Relaxed structures: Fd-3m LaRu2(111) on P-4m2 HgCdTe2(001) [zincblende (100)]

5 cells of LaRu2(111) on 6 of HgCdTe2(001), with [1-21] along [010]; the film is strained by +2.1% and −1.7% in the plane and +0.2% along its normal. The learned potential PET-MAD placed the film on the substrate, for up to three pairs of terminations. DFT then relaxed up to 6 Å on each side of the interface, with the rest of the substrate held and the rest of the film rigid, and the same atoms of each slab alone.

The strained slab of Fd-3m LaRu2(111) alone (30 La and 60 Ru atoms), relaxed in r2SCAN+rVV10:
90
Lattice="0 9.2178 0 -13.8267 -4.6089 0 0 0 25.6" pbc="T T F"
La -13.798 -2.578 6.71
La -8.265 -2.584 6.711
Ru -13.798 0.496 6.712
Ru -8.265 0.494 6.714
Ru -2.735 0.495 6.712
La -11.032 2.028 6.711
La -5.5 2.029 6.71
Ru -11.03 5.105 6.713
Ru -5.499 5.105 6.712
La -2.738 6.634 6.71
Ru -11.034 -2.417 8.426
Ru -12.31 -0.309 8.421
Ru -9.758 -0.31 8.419
Ru -6.777 -0.311 8.421
Ru -4.226 -0.311 8.418
Ru -1.247 -0.31 8.42
Ru -13.8 2.191 8.426
Ru -8.268 2.191 8.426
Ru -2.737 2.19 8.427
Ru -12.522 4.299 8.418
Ru -9.543 4.298 8.422
Ru -6.991 4.298 8.418
Ru -4.013 4.298 8.422
Ru -1.461 4.298 8.419
Ru -5.502 6.799 8.427
La -13.806 -2.57 10.173
La -8.275 -2.57 10.173
La -11.042 2.04 10.173
La -5.51 2.039 10.173
La -2.745 6.648 10.172
Ru -11.042 -1.02 10.816
Ru -5.514 -1.02 10.815
Ru -13.81 3.587 10.815
Ru -8.279 3.59 10.815
Ru -2.747 3.589 10.816
La -13.813 0.48 11.245
La -8.283 0.482 11.246
La -2.752 0.481 11.245
La -11.049 5.09 11.246
La -5.517 5.089 11.246
Ru -12.361 -1.826 12.935
Ru -9.731 -1.846 12.941
Ru -6.831 -1.826 12.935
Ru -12.496 2.763 12.941
Ru -9.596 2.783 12.935
Ru -6.966 2.763 12.941
Ru -4.065 2.783 12.935
Ru -1.435 2.763 12.941
Ru -4.2 7.372 12.941
Ru -1.3 7.392 12.935
Ru -13.818 -4.07 12.987
Ru -11.053 0.539 12.987
Ru -5.522 0.539 12.987
Ru -8.288 5.148 12.987
Ru -2.757 5.148 12.987
La -13.825 0.446 14.601
La -8.294 0.446 14.601
La -2.763 0.446 14.601
La -11.059 5.055 14.601
La -5.529 5.055 14.601
Ru -13.825 -2.58 15.198
Ru -8.294 -2.58 15.198
Ru -11.06 2.029 15.198
Ru -5.529 2.029 15.198
Ru -2.764 6.638 15.198
La -11.057 -1.097 15.682
La -5.527 -1.097 15.682
La -13.822 3.512 15.682
La -8.292 3.512 15.682
La -2.761 3.512 15.682
Ru -13.816 -1.116 17.348
Ru -8.286 -1.116 17.348
Ru -11.051 3.493 17.348
Ru -5.52 3.493 17.348
Ru -2.755 8.102 17.348
Ru -12.505 -3.582 17.426
Ru -12.349 1.039 17.415
Ru -9.739 1.027 17.426
Ru -6.819 1.038 17.415
Ru -4.209 1.027 17.426
Ru -1.288 1.038 17.415
Ru -9.584 5.647 17.415
Ru -6.974 5.636 17.426
Ru -4.053 5.647 17.415
Ru -1.444 5.636 17.426
La -11.065 -1.71 18.915
La -5.534 -1.71 18.915
La -8.299 2.899 18.915
La -2.769 2.899 18.915
La -0.003 7.508 18.915

The interface (24 Cd, 24 Hg, 30 La, 60 Ru and 48 Te atoms), relaxed in r2SCAN+rVV10:
186
Lattice="0 9.2178 0 -13.8267 -4.6089 0 0 0 51.2" pbc="T T F"
Hg -9.217 0.001 6.73
Hg 0.001 0.001 6.73
Hg -4.608 4.61 6.73
Te -9.216 -2.633 6.837
Te -13.825 1.976 6.837
Te -4.607 1.976 6.837
Te -9.22 2.632 6.848
Te -0.002 2.632 6.848
Te -4.611 7.241 6.848
Cd -11.518 -2.312 8.539
Cd -11.524 2.296 8.541
Cd -6.909 2.296 8.539
Cd -2.306 2.296 8.541
Cd -6.915 6.905 8.541
Cd -2.3 6.905 8.539
Te -11.511 -0.008 10.174
Te -6.926 -0.008 10.172
Te -2.294 -0.008 10.174
Te -11.534 4.601 10.172
Te -6.902 4.601 10.174
Te -2.317 4.601 10.172
Hg -9.218 0 11.82
Hg -4.609 0 11.82
Hg 0 0 11.82
Hg -9.218 4.609 11.82
Hg -4.609 4.609 11.82
Hg 0 4.609 11.82
Te -9.218 -2.304 13.466
Te -9.218 2.304 13.466
Te -4.609 2.304 13.466
Te 0 2.304 13.466
Te -4.609 6.913 13.466
Te 0 6.913 13.466
Cd -11.522 -2.304 15.098
Cd -6.913 -2.305 15.098
Cd -11.522 2.304 15.098
Cd -6.913 2.304 15.098
Cd -2.304 2.304 15.098
Cd -2.304 6.913 15.098
Te -11.522 0 16.73
Te -6.913 0 16.73
Te -2.304 0 16.73
Te -11.522 4.609 16.73
Te -6.913 4.609 16.73
Te -2.304 4.609 16.73
Hg -9.218 0 18.375
Hg -4.609 0 18.375
Hg 0 0 18.375
Hg -9.218 4.609 18.375
Hg -4.609 4.609 18.375
Hg 0 4.609 18.375
Te -9.218 -2.304 20.021
Te -9.218 2.304 20.021
Te -4.609 2.304 20.021
Te 0 2.304 20.021
Te -4.609 6.913 20.021
Te 0 6.913 20.021
Cd -11.522 -2.304 21.653
Cd -6.913 -2.305 21.653
Cd -11.522 2.304 21.653
Cd -6.913 2.304 21.653
Cd -2.304 2.304 21.653
Cd -2.304 6.913 21.653
Te -11.522 0 23.285
Te -6.913 0 23.285
Te -2.304 0 23.285
Te -11.522 4.609 23.285
Te -6.913 4.609 23.285
Te -2.304 4.609 23.285
Hg -9.218 0 24.931
Hg -4.609 0 24.931
Hg 0 0 24.931
Hg -9.218 4.609 24.931
Hg -4.609 4.609 24.931
Hg 0 4.609 24.931
Te -9.241 -2.318 26.548
Te -4.613 6.905 26.544
Te -13.799 2.294 26.55
Te -9.191 2.319 26.558
Te -4.612 2.322 26.587
Te -0.02 2.32 26.558
Cd -6.92 6.817 28.124
Cd -2.304 6.842 28.115
Cd -11.554 -2.213 28.183
Cd -11.483 2.409 28.181
Cd -6.91 2.427 28.225
Cd -2.31 2.457 28.208
Te -6.891 -0.031 29.74
Te -2.268 -0.003 29.733
Te -11.056 0.053 29.767
Te -11.948 4.662 29.787
Te -7.021 4.685 29.985
Te -2.192 4.706 29.968
Hg -4.533 0.198 31.55
La -8.946 -1.805 31.827
La -0.243 7.392 31.81
Hg -12.715 -0.516 31.883
Hg -10.246 4.142 31.897
La -4.61 5.806 32.088
La -7.323 2.152 32.2
La -1.851 2.232 32.208
Ru -3.156 -0.53 33.929
Ru -5.832 -0.418 33.892
Ru -0.562 -0.178 33.939
Ru -4.637 1.85 33.916
Ru -0.579 4.449 33.944
Ru -2.007 6.506 33.895
Ru -12.704 -2.317 34.036
Ru -8.63 -0.212 33.97
Ru -11.044 -0.082 34.048
Ru -10.35 2.328 34.038
Ru -6.055 4.105 34.005
Ru -3.157 4.105 34.007
Ru -8.529 4.438 33.952
Ru -11.989 4.467 34.034
Ru -7.201 6.624 33.963
La -10.03 -2.676 35.514
La -13.064 1.954 35.517
La -4.632 6.396 35.596
La -7.411 1.894 35.678
La -1.844 1.926 35.682
Ru -7.316 -1.156 36.135
Ru -12.931 -1.143 36.075
Ru -4.635 3.341 36.112
Ru -10.123 3.471 36.086
Ru -2.022 8.108 36.15
La -4.642 0.359 36.745
La -12.893 -4.214 36.835
La -10.184 0.4 36.828
La -1.893 5.02 36.849
La -7.342 5.013 36.855
Ru -11.574 -1.816 38.375
Ru -8.674 -1.796 38.368
Ru -6.043 -1.816 38.375
Ru -12.896 0.569 38.42
Ru -7.365 0.569 38.42
Ru -1.834 0.568 38.42
Ru -11.439 2.813 38.368
Ru -8.808 2.793 38.375
Ru -5.908 2.813 38.368
Ru -3.278 2.793 38.375
Ru -0.377 2.813 38.368
Ru -10.13 5.177 38.42
Ru -4.6 5.177 38.42
Ru -3.143 7.421 38.368
Ru -0.512 7.402 38.375
La -12.896 -4.067 40.12
La -10.131 0.541 40.12
La -4.6 0.542 40.12
La -7.366 5.15 40.12
La -1.835 5.15 40.12
Ru -10.12 -2.452 40.48
Ru -12.885 2.157 40.48
Ru -7.354 2.157 40.48
Ru -1.824 2.157 40.48
Ru -4.589 6.766 40.48
La -12.893 -0.923 41.189
La -7.362 -0.923 41.189
La -10.127 3.686 41.189
La -4.596 3.686 41.189
La -1.831 8.295 41.189
Ru -11.383 -3.112 42.85
Ru -10.127 -0.966 42.883
Ru -4.596 -0.966 42.883
Ru -11.602 1.475 42.852
Ru -8.618 1.497 42.85
Ru -6.072 1.475 42.852
Ru -3.087 1.497 42.85
Ru -0.541 1.475 42.852
Ru -12.892 3.643 42.883
Ru -7.361 3.643 42.883
Ru -1.831 3.643 42.883
Ru -8.837 6.084 42.852
Ru -5.853 6.106 42.85
Ru -3.306 6.084 42.852
Ru -0.322 6.106 42.85
Ru -12.855 -3.868 44.606
La -12.891 -0.823 44.63
La -7.36 -0.823 44.63
Ru -10.09 0.74 44.606
Ru -4.559 0.741 44.606
La -10.125 3.786 44.63
La -4.595 3.786 44.63
Ru -7.325 5.349 44.606
Ru -1.794 5.349 44.606
La -1.829 8.395 44.63

The strained slab of Fd-3m LaRu2(111) alone (30 La and 60 Ru atoms), relaxed in r2SCAN+rVV10:
90
Lattice="0 9.2178 0 -13.8267 -4.6089 0 0 0 25.6" pbc="T T F"
La -10.119 -1.864 6.657
La -12.892 2.736 6.657
La -7.334 2.742 6.657
La -1.805 2.737 6.656
La -4.582 7.349 6.656
Ru -12.883 -2.467 8.218
Ru -11.545 -0.018 8.198
Ru -8.692 -0.007 8.215
Ru -6.018 -0.018 8.196
Ru -3.162 -0.02 8.215
Ru -0.481 -0.028 8.198
Ru -10.121 2.147 8.216
Ru -4.586 2.141 8.216
Ru -11.456 4.593 8.213
Ru -8.784 4.594 8.194
Ru -5.933 4.597 8.217
Ru -3.258 4.583 8.193
Ru -0.401 4.587 8.215
Ru -1.834 6.744 8.217
Ru -7.361 6.757 8.216
La -10.136 -2.547 9.947
La -12.903 2.058 9.947
La -7.371 2.064 9.947
La -1.839 2.057 9.946
La -4.61 6.669 9.947
Ru -12.912 -1.089 10.383
Ru -7.384 -1.087 10.383
Ru -10.149 3.519 10.382
Ru -4.615 3.52 10.382
Ru -1.855 8.128 10.381
La -12.91 -4.111 11.037
La -10.144 0.5 11.036
La -4.615 0.499 11.036
La -7.381 5.108 11.038
La -1.85 5.107 11.036
Ru -11.579 -1.699 12.644
Ru -8.679 -1.679 12.637
Ru -6.049 -1.699 12.644
Ru -11.444 2.93 12.637
Ru -8.814 2.91 12.644
Ru -5.914 2.93 12.637
Ru -3.283 2.91 12.644
Ru -0.383 2.93 12.637
Ru -3.149 7.539 12.637
Ru -0.518 7.519 12.644
Ru -12.901 0.686 12.689
Ru -7.371 0.686 12.689
Ru -1.84 0.686 12.689
Ru -10.136 5.295 12.689
Ru -4.605 5.295 12.689
La -12.902 -3.95 14.388
La -10.137 0.659 14.388
La -4.606 0.659 14.388
La -7.371 5.268 14.388
La -1.841 5.268 14.388
Ru -10.126 -2.335 14.749
Ru -12.891 2.274 14.749
Ru -7.36 2.274 14.749
Ru -1.829 2.274 14.749
Ru -4.595 6.883 14.749
La -12.898 -0.806 15.458
La -7.367 -0.806 15.458
La -10.133 3.803 15.458
La -4.602 3.803 15.458
La -1.837 8.412 15.458
Ru -11.389 -2.995 17.119
Ru -11.608 1.593 17.121
Ru -8.624 1.614 17.119
Ru -6.077 1.593 17.121
Ru -3.093 1.614 17.119
Ru -0.547 1.593 17.121
Ru -8.843 6.201 17.121
Ru -5.859 6.223 17.119
Ru -3.312 6.201 17.121
Ru -0.328 6.223 17.119
Ru -10.132 -0.848 17.152
Ru -4.602 -0.848 17.152
Ru -12.898 3.761 17.152
Ru -7.367 3.761 17.152
Ru -1.836 3.761 17.152
Ru -12.861 -3.751 18.874
La -12.897 -0.706 18.898
La -7.366 -0.706 18.898
Ru -10.096 0.858 18.874
Ru -4.565 0.858 18.874
La -10.131 3.903 18.898
La -4.6 3.903 18.898
Ru -7.33 5.467 18.874
Ru -1.8 5.467 18.874
La -1.835 8.512 18.898
